Relaxed structures from a DFT study of these cases:
- the reaction Al* + 3 F* → Al vacancy + AlF3(g) at a top Al atom (originally bonded to 3 O and 3 F) on fluorinated α-Al2O3(0001), with 15.3 F per nm²
- the reaction Al* + 3 F* + PEt3(g) → Al vacancy + AlF3(PEt3)(g) at a top Al atom (originally bonded to 3 O and 3 F) on fluorinated α-Al2O3(0001), with 15.3 F per nm²

They can include metastable forms and reference structures, such as a clean host or a free molecule. Learned potentials proposed many of the starting structures, and made any amorphous part.

A slab (Al42C6F42H15O42P), relaxed in r2SCAN+rVV10 with the first 28 atoms held:
148
Lattice="12.5758 0 0 -6.2879 10.891 0 0 0 25" pbc="T T F"
F 10.91 0.639 6
F 1.387 1.123 6.001
F 3.873 1.349 6.001
F 6.419 2.195 6.001
F 9.472 2.679 6
F -0.618 2.905 6
F 1.928 3.751 6
F 4.981 4.235 6
F 7.466 4.461 6
F -2.563 5.307 6
F 0.489 5.791 6
F 2.975 6.017 6
F 5.521 6.863 6
F -4.002 7.347 6
F -1.516 7.573 6
F 1.03 8.419 6.001
F 4.082 8.903 6
F 6.568 9.129 6
F -3.462 9.975 6
F -0.409 10.459 6
F 2.077 10.684 6
Al 5.391 1.038 6.824
Al 0.899 2.593 6.824
Al 8.984 4.149 6.824
Al 4.492 5.705 6.824
Al 0.001 7.261 6.824
Al -4.491 8.817 6.824
Al 3.594 10.373 6.824
Al 2.695 0.519 7.154
Al 10.781 2.074 7.153
Al 6.288 3.63 7.152
Al 1.797 5.186 7.152
Al -2.694 6.742 7.152
Al 5.391 8.3 7.153
Al 0.899 9.854 7.152
O 4.281 0.077 8.065
O 6.779 0.557 8.066
O 9.605 0.924 8.065
O -0.211 1.632 8.068
O 2.287 2.112 8.066
O 5.114 2.48 8.066
O 7.872 3.189 8.066
O 10.37 3.668 8.065
O 0.623 4.037 8.065
O 3.382 4.743 8.066
O 5.88 5.223 8.066
O 8.706 5.592 8.066
O -1.11 6.3 8.066
O 1.388 6.78 8.066
O 4.215 7.147 8.065
O 6.975 7.855 8.066
O -3.102 8.334 8.065
O -0.276 8.703 8.066
O 2.482 9.412 8.064
O 4.982 9.892 8.068
O -4.768 10.259 8.068
Al 0.001 0 8.895
Al 8.086 1.557 8.88
Al 3.594 3.111 8.882
Al -0.897 4.667 8.88
Al 7.186 6.224 8.879
Al 2.696 7.78 8.878
Al -1.797 9.335 8.878
Al 5.392 1.038 9.425
Al 0.898 2.591 9.427
Al 8.983 4.15 9.424
Al 4.491 5.703 9.424
Al 0.001 7.261 9.424
Al -4.492 8.819 9.426
Al 3.596 10.373 9.426
O 8.363 0.113 10.242
O 11.188 0.482 10.244
O 1.112 0.961 10.245
O 3.871 1.668 10.241
O 6.697 2.038 10.243
O 9.196 2.518 10.24
O -0.623 3.23 10.236
O 2.205 3.593 10.243
O 4.705 4.072 10.242
O 7.463 4.781 10.243
O -2.288 5.153 10.242
O 0.214 5.63 10.243
O 2.971 6.333 10.243
O 5.798 6.704 10.239
O 8.298 7.186 10.242
O -1.518 7.892 10.242
O 1.306 8.261 10.242
O 3.803 8.735 10.235
O 6.566 9.448 10.244
O -3.178 9.817 10.237
O -0.68 10.297 10.242
Al 2.697 0.517 11.158
Al 10.782 2.077 11.157
Al 6.289 3.631 11.163
Al 1.796 5.184 11.163
Al -2.694 6.744 11.16
Al 5.387 8.298 11.15
Al 0.901 9.854 11.161
Al 0 0.002 11.51
Al 8.087 1.557 11.475
Al 3.593 3.11 11.477
Al -0.9 4.669 11.475
Al 7.186 6.225 11.474
Al 2.695 7.776 11.472
Al -1.792 9.338 11.472
F 7.063 0.401 12.314
F 9.602 1.246 12.31
F -0.48 1.496 12.292
F 2.567 1.953 12.311
F 5.108 2.799 12.312
F 7.599 3.025 12.312
F -1.934 3.518 12.306
F 0.614 4.354 12.311
F 3.106 4.577 12.314
F 6.158 5.07 12.312
F 8.699 5.917 12.315
F -1.386 6.136 12.313
F 1.669 6.622 12.314
F 4.21 7.46 12.307
F 6.695 7.693 12.307
F -2.821 8.184 12.309
F -0.279 9.024 12.313
F 2.212 9.245 12.309
F 5.23 9.726 12.29
F -4.753 10.556 12.294
F -2.275 10.805 12.308
H -4.348 8.707 14.255
H 3.34 10.529 14.363
H 5.769 8.267 14.822
H 2.212 1.625 15.19
H 7.97 7.251 15.215
C -4.69 8.34 15.224
H 3.545 9.041 15.281
P 6.176 10.595 15.272
C 3.409 10.121 15.372
H 2.896 0.037 15.486
C 6.452 8.777 15.507
H 2.452 10.289 15.871
C 2.365 0.865 15.958
H -4.003 8.715 15.984
C 4.555 10.768 16.145
H 10.659 0.95 16.254
C 1.028 0.42 16.547
H 6.158 8.496 16.525
H 3.017 1.285 16.727
H 0.51 1.285 16.974
H 4.631 10.35 17.156
H -5.117 10.596 17.365

A slab (Al42C6F42H15O42P), relaxed in r2SCAN+rVV10 with the first 28 atoms held:
148
Lattice="12.5758 0 0 -6.2879 10.891 0 0 0 25" pbc="T T F"
F 10.91 0.639 6
F 1.387 1.123 6.001
F 3.873 1.349 6.001
F 6.419 2.195 6.001
F 9.472 2.679 6
F -0.618 2.905 6
F 1.928 3.751 6
F 4.981 4.235 6
F 7.466 4.461 6
F -2.563 5.307 6
F 0.489 5.791 6
F 2.975 6.017 6
F 5.521 6.863 6
F -4.002 7.347 6
F -1.516 7.573 6
F 1.03 8.419 6.001
F 4.082 8.903 6
F 6.568 9.129 6
F -3.462 9.975 6
F -0.409 10.459 6
F 2.077 10.684 6
Al 5.391 1.038 6.824
Al 0.899 2.593 6.824
Al 8.984 4.149 6.824
Al 4.492 5.705 6.824
Al 0.001 7.261 6.824
Al -4.491 8.817 6.824
Al 3.594 10.373 6.824
Al 2.695 0.518 7.153
Al 10.781 2.074 7.153
Al 6.289 3.63 7.152
Al 1.797 5.186 7.152
Al -2.694 6.742 7.152
Al 5.39 8.3 7.153
Al 0.899 9.854 7.152
O 4.281 0.077 8.065
O 6.779 0.557 8.066
O 9.605 0.924 8.066
O -0.211 1.632 8.068
O 2.287 2.112 8.066
O 5.114 2.48 8.066
O 7.873 3.189 8.066
O 10.37 3.669 8.065
O 0.623 4.036 8.065
O 3.382 4.743 8.066
O 5.88 5.223 8.066
O 8.705 5.592 8.066
O -1.11 6.299 8.066
O 1.388 6.779 8.065
O 4.215 7.146 8.065
O 6.974 7.855 8.066
O -3.103 8.334 8.065
O -0.277 8.703 8.065
O 2.482 9.412 8.064
O 4.982 9.892 8.068
O -4.768 10.259 8.068
Al 0.001 0 8.896
Al 8.087 1.556 8.88
Al 3.594 3.111 8.88
Al -0.897 4.667 8.88
Al 7.186 6.224 8.879
Al 2.695 7.78 8.879
Al -1.797 9.335 8.878
Al 5.393 1.037 9.424
Al 0.897 2.591 9.426
Al 8.983 4.151 9.425
Al 4.49 5.703 9.424
Al 0 7.26 9.425
Al -4.492 8.819 9.425
Al 3.597 10.373 9.426
O 8.364 0.113 10.242
O 11.189 0.482 10.245
O 1.112 0.962 10.244
O 3.872 1.669 10.239
O 6.698 2.038 10.243
O 9.197 2.518 10.241
O -0.623 3.23 10.237
O 2.205 3.592 10.243
O 4.705 4.072 10.243
O 7.463 4.78 10.245
O -2.288 5.153 10.242
O 0.214 5.629 10.242
O 2.97 6.333 10.241
O 5.798 6.704 10.241
O 8.297 7.187 10.244
O -1.519 7.891 10.243
O 1.307 8.26 10.24
O 3.803 8.734 10.234
O 6.566 9.448 10.244
O -3.176 9.816 10.234
O -0.68 10.296 10.24
Al 2.699 0.517 11.151
Al 10.782 2.077 11.157
Al 6.288 3.631 11.163
Al 1.796 5.184 11.163
Al -2.696 6.745 11.164
Al 5.387 8.297 11.15
Al 0.901 9.854 11.161
Al 0.003 0.001 11.513
Al 8.087 1.557 11.475
Al 3.592 3.11 11.476
Al -0.9 4.67 11.474
Al 7.185 6.226 11.475
Al 2.694 7.775 11.472
Al -1.792 9.336 11.472
F 7.063 0.4 12.314
F 9.601 1.246 12.312
F -0.479 1.496 12.294
F 2.567 1.951 12.31
F 5.108 2.799 12.312
F 7.598 3.024 12.313
F -1.933 3.518 12.308
F 0.613 4.355 12.312
F 3.105 4.578 12.312
F 6.158 5.07 12.313
F 8.699 5.918 12.316
F -1.385 6.138 12.312
F 1.666 6.623 12.311
F 4.208 7.459 12.307
F 6.694 7.693 12.314
F -2.823 8.186 12.313
F -0.278 9.022 12.311
F 2.211 9.244 12.307
F 5.225 9.726 12.285
F -4.744 10.548 12.282
F -2.269 10.809 12.302
H 3.433 10.471 14.339
H -3.353 10.425 14.653
H 5.023 8.549 14.88
H -0.363 2.666 15.202
P 6.278 10.566 15.198
C 3.509 10.023 15.331
H -4.933 8.606 15.362
H 2.719 9.273 15.42
H 10.647 1.979 15.598
C 4.884 9.402 15.552
C -3.547 10.224 15.708
C -4.909 9.563 15.894
C -0.942 2.207 16.005
H -2.745 9.588 16.086
H 3.304 10.803 16.066
H 2.802 0.286 16.239
C -0.24 0.952 16.522
H 4.975 9.021 16.576
H -1.071 2.946 16.799
H 0.757 1.215 16.887
H -5.098 9.343 16.951
H 11.797 0.514 17.37

A slab (Al42C6F42H15O42P), relaxed in r2SCAN+rVV10 with the first 28 atoms held:
148
Lattice="12.5758 0 0 -6.2879 10.891 0 0 0 25" pbc="T T F"
F 10.91 0.639 6
F 1.387 1.123 6.001
F 3.873 1.349 6.001
F 6.419 2.195 6.001
F 9.472 2.679 6
F -0.618 2.905 6
F 1.928 3.751 6
F 4.981 4.235 6
F 7.466 4.461 6
F -2.563 5.307 6
F 0.489 5.791 6
F 2.975 6.017 6
F 5.521 6.863 6
F -4.002 7.347 6
F -1.516 7.573 6
F 1.03 8.419 6.001
F 4.082 8.903 6
F 6.568 9.129 6
F -3.462 9.975 6
F -0.409 10.459 6
F 2.077 10.684 6
Al 5.391 1.038 6.824
Al 0.899 2.593 6.824
Al 8.984 4.149 6.824
Al 4.492 5.705 6.824
Al 0.001 7.261 6.824
Al -4.491 8.817 6.824
Al 3.594 10.373 6.824
Al 2.695 0.518 7.153
Al 10.781 2.074 7.153
Al 6.289 3.63 7.152
Al 1.798 5.186 7.152
Al -2.694 6.742 7.152
Al 5.391 8.3 7.153
Al 0.9 9.854 7.151
O 4.281 0.077 8.065
O 6.779 0.557 8.066
O 9.605 0.924 8.065
O -0.211 1.632 8.068
O 2.287 2.112 8.066
O 5.114 2.48 8.066
O 7.872 3.189 8.066
O 10.37 3.669 8.065
O 0.623 4.037 8.065
O 3.382 4.743 8.066
O 5.88 5.223 8.066
O 8.705 5.592 8.066
O -1.109 6.299 8.066
O 1.389 6.78 8.066
O 4.215 7.146 8.065
O 6.974 7.855 8.066
O -3.103 8.334 8.064
O -0.277 8.702 8.066
O 2.482 9.412 8.064
O 4.982 9.892 8.068
O -4.768 10.259 8.068
Al 0.001 0 8.897
Al 8.086 1.556 8.88
Al 3.594 3.111 8.881
Al -0.897 4.667 8.879
Al 7.186 6.225 8.879
Al 2.696 7.78 8.877
Al -1.797 9.335 8.878
Al 5.393 1.037 9.425
Al 0.898 2.591 9.426
Al 8.983 4.151 9.424
Al 4.491 5.703 9.425
Al 0.001 7.26 9.424
Al -4.492 8.819 9.426
Al 3.597 10.373 9.426
O 8.364 0.113 10.242
O 11.189 0.481 10.244
O 1.112 0.961 10.244
O 3.872 1.669 10.239
O 6.698 2.038 10.243
O 9.196 2.518 10.24
O -0.624 3.231 10.234
O 2.205 3.592 10.243
O 4.705 4.072 10.243
O 7.463 4.78 10.244
O -2.288 5.154 10.241
O 0.214 5.63 10.244
O 2.97 6.332 10.242
O 5.798 6.704 10.241
O 8.298 7.186 10.243
O -1.518 7.891 10.243
O 1.306 8.26 10.242
O 3.804 8.735 10.235
O 6.565 9.448 10.245
O -3.176 9.816 10.234
O -0.679 10.296 10.24
Al 2.699 0.517 11.152
Al 10.781 2.077 11.153
Al 6.288 3.63 11.162
Al 1.795 5.184 11.163
Al -2.695 6.744 11.162
Al 5.388 8.298 11.153
Al 0.901 9.853 11.16
Al 0.004 0.002 11.513
Al 8.087 1.556 11.475
Al 3.592 3.109 11.477
Al -0.901 4.67 11.473
Al 7.185 6.225 11.475
Al 2.695 7.775 11.472
Al -1.792 9.335 11.472
F 7.063 0.399 12.314
F 9.603 1.246 12.311
F -0.477 1.502 12.286
F 2.567 1.95 12.311
F 5.108 2.798 12.312
F 7.599 3.023 12.313
F -1.936 3.518 12.304
F 0.612 4.353 12.313
F 3.104 4.575 12.315
F 6.158 5.068 12.313
F 8.699 5.916 12.315
F -1.386 6.137 12.313
F 1.667 6.622 12.313
F 4.208 7.461 12.309
F 6.695 7.693 12.314
F -2.823 8.185 12.312
F -0.279 9.023 12.312
F 2.211 9.244 12.308
F 5.229 9.728 12.29
F -4.744 10.549 12.284
F -2.27 10.808 12.303
H 3.462 10.357 14.302
H -3.345 10.707 14.747
H -0.55 2.843 14.793
H 10.486 2.092 15.173
H 5.153 8.649 15.156
P 6.259 10.775 15.214
C 3.531 10.063 15.35
H 2.789 9.281 15.527
C -1.153 2.443 15.61
C 4.935 9.577 15.695
H -4.831 8.971 15.756
C -3.571 10.724 15.814
H 9.537 0.034 15.957
H 2.681 0.88 16.124
C -4.888 10.009 16.102
C -0.406 1.321 16.327
H -1.388 3.263 16.293
H -2.741 10.254 16.346
H 0.553 1.697 16.695
H 5.013 9.353 16.766
H 11.615 0.968 17.204
H -5.092 9.974 17.178

A slab (Al42C6F42H15O42P), relaxed in r2SCAN+rVV10 with the first 28 atoms held:
148
Lattice="12.5758 0 0 -6.2879 10.891 0 0 0 25" pbc="T T F"
F 10.91 0.639 6
F 1.387 1.123 6.001
F 3.873 1.349 6.001
F 6.419 2.195 6.001
F 9.472 2.679 6
F -0.618 2.905 6
F 1.928 3.751 6
F 4.981 4.235 6
F 7.466 4.461 6
F -2.563 5.307 6
F 0.489 5.791 6
F 2.975 6.017 6
F 5.521 6.863 6
F -4.002 7.347 6
F -1.516 7.573 6
F 1.03 8.419 6.001
F 4.082 8.903 6
F 6.568 9.129 6
F -3.462 9.975 6
F -0.409 10.459 6
F 2.077 10.684 6
Al 5.391 1.038 6.824
Al 0.899 2.593 6.824
Al 8.984 4.149 6.824
Al 4.492 5.705 6.824
Al 0.001 7.261 6.824
Al -4.491 8.817 6.824
Al 3.594 10.373 6.824
Al 2.694 0.518 7.153
Al 10.781 2.074 7.153
Al 6.289 3.63 7.152
Al 1.797 5.186 7.152
Al -2.694 6.742 7.152
Al 5.391 8.3 7.153
Al 0.899 9.854 7.152
O 4.281 0.077 8.065
O 6.779 0.557 8.066
O 9.605 0.925 8.066
O -0.211 1.632 8.068
O 2.287 2.112 8.066
O 5.114 2.48 8.066
O 7.873 3.189 8.066
O 10.371 3.669 8.065
O 0.623 4.036 8.065
O 3.382 4.743 8.066
O 5.88 5.223 8.066
O 8.706 5.592 8.066
O -1.11 6.299 8.065
O 1.389 6.779 8.065
O 4.215 7.146 8.065
O 6.974 7.855 8.066
O -3.103 8.334 8.064
O -0.276 8.703 8.065
O 2.483 9.412 8.064
O 4.982 9.892 8.068
O -4.768 10.259 8.068
Al 0.001 0 8.896
Al 8.086 1.557 8.881
Al 3.594 3.111 8.88
Al -0.897 4.667 8.88
Al 7.186 6.224 8.879
Al 2.695 7.781 8.878
Al -1.796 9.335 8.878
Al 5.393 1.037 9.424
Al 0.897 2.592 9.426
Al 8.983 4.15 9.425
Al 4.491 5.703 9.425
Al 0 7.26 9.425
Al -4.492 8.819 9.425
Al 3.597 10.373 9.426
O 8.363 0.113 10.242
O 11.189 0.482 10.245
O 1.113 0.962 10.245
O 3.872 1.669 10.239
O 6.698 2.038 10.243
O 9.196 2.518 10.242
O -0.624 3.231 10.236
O 2.205 3.593 10.243
O 4.705 4.073 10.244
O 7.463 4.781 10.244
O -2.288 5.154 10.241
O 0.214 5.629 10.241
O 2.97 6.333 10.242
O 5.798 6.705 10.241
O 8.298 7.186 10.243
O -1.519 7.892 10.241
O 1.307 8.261 10.24
O 3.804 8.736 10.235
O 6.566 9.449 10.244
O -3.177 9.816 10.235
O -0.68 10.296 10.239
Al 2.699 0.517 11.152
Al 10.781 2.077 11.159
Al 6.288 3.63 11.163
Al 1.795 5.184 11.162
Al -2.695 6.745 11.161
Al 5.388 8.298 11.151
Al 0.901 9.854 11.159
Al 0.003 0.004 11.511
Al 8.088 1.556 11.476
Al 3.592 3.11 11.476
Al -0.9 4.67 11.474
Al 7.186 6.225 11.475
Al 2.695 7.776 11.473
Al -1.792 9.335 11.472
F 7.061 0.399 12.313
F 9.602 1.244 12.313
F -0.477 1.5 12.29
F 2.568 1.951 12.31
F 5.107 2.799 12.313
F 7.599 3.024 12.313
F -1.934 3.52 12.307
F 0.613 4.356 12.312
F 3.105 4.577 12.313
F 6.159 5.07 12.313
F 8.7 5.916 12.314
F -1.384 6.14 12.309
F 1.666 6.624 12.311
F 4.209 7.462 12.309
F 6.697 7.693 12.313
F -2.823 8.185 12.312
F -0.279 9.021 12.309
F 2.21 9.246 12.307
F 5.232 9.727 12.289
F -4.747 10.552 12.288
F -2.271 10.807 12.303
H 3.57 9.885 14.39
H 2.902 0.392 14.663
H 5.603 8.367 14.771
H -4.428 9.065 15.226
P 6.32 10.612 15.211
C 3.78 9.381 15.334
H -1.107 2.499 15.412
H 3.21 8.449 15.351
C 5.273 9.114 15.5
C 2.787 0.066 15.697
H 10.157 1.403 15.814
C -4.642 9.953 15.829
H -2.554 10.523 16.022
H 3.399 10.011 16.14
C 11.068 1.862 16.203
H 2.611 0.957 16.304
H 5.482 8.705 16.495
C 12.097 0.812 16.62
H -4.748 9.615 16.867
H 0.426 1.311 16.979
H 10.788 2.499 17.045
H 11.726 0.198 17.449

A molecule (AlC6F3H15P), relaxed in r2SCAN+rVV10:
26
AlC6F3H15P
Al -0.909 2.103 1.404
F 0.389 2.238 2.435
F -2.301 1.516 2.094
F -1.103 3.364 0.339
P -0.212 0.27 -0.013
C 1.08 -0.724 0.805
C 0.593 -1.323 2.122
C -1.583 -0.87 -0.411
C -1.201 -2.128 -1.182
C 0.496 0.812 -1.606
C 1.58 1.873 -1.424
H 1.913 -0.042 0.991
H 1.434 -1.496 0.115
H 1.402 -1.862 2.614
H 0.249 -0.542 2.801
H -0.227 -2.026 1.967
H -2.063 -1.113 0.54
H -2.314 -0.272 -0.964
H -0.744 -1.891 -2.144
H -2.086 -2.733 -1.379
H -0.5 -2.746 -0.62
H 0.878 -0.059 -2.144
H -0.336 1.219 -2.188
H 1.184 2.749 -0.909
H 2.425 1.491 -0.85
H 1.959 2.194 -2.394

A molecule (AlC6F3H15P), relaxed in r2SCAN+rVV10:
26
AlC6F3H15P
Al 0.811 2.28 1.682
F 1.991 1.762 2.729
F -0.675 2.587 2.363
F 1.299 3.381 0.535
P 0.35 0.31 0.357
C 1.791 -0.811 0.294
C 1.612 -2.155 -0.404
C -1.082 -0.618 1.03
C -1.85 -1.513 0.061
C -0.062 0.748 -1.364
C -1.169 1.8 -1.426
H 2.106 -0.945 1.332
H 2.585 -0.226 -0.18
H 2.565 -2.683 -0.449
H 0.91 -2.792 0.134
H 1.251 -2.04 -1.427
H -0.691 -1.192 1.876
H -1.742 0.136 1.465
H -1.216 -2.267 -0.402
H -2.651 -2.03 0.59
H -2.311 -0.93 -0.737
H -0.333 -0.154 -1.92
H 0.858 1.141 -1.805
H -0.851 2.722 -0.937
H -2.082 1.457 -0.937
H -1.413 2.032 -2.462
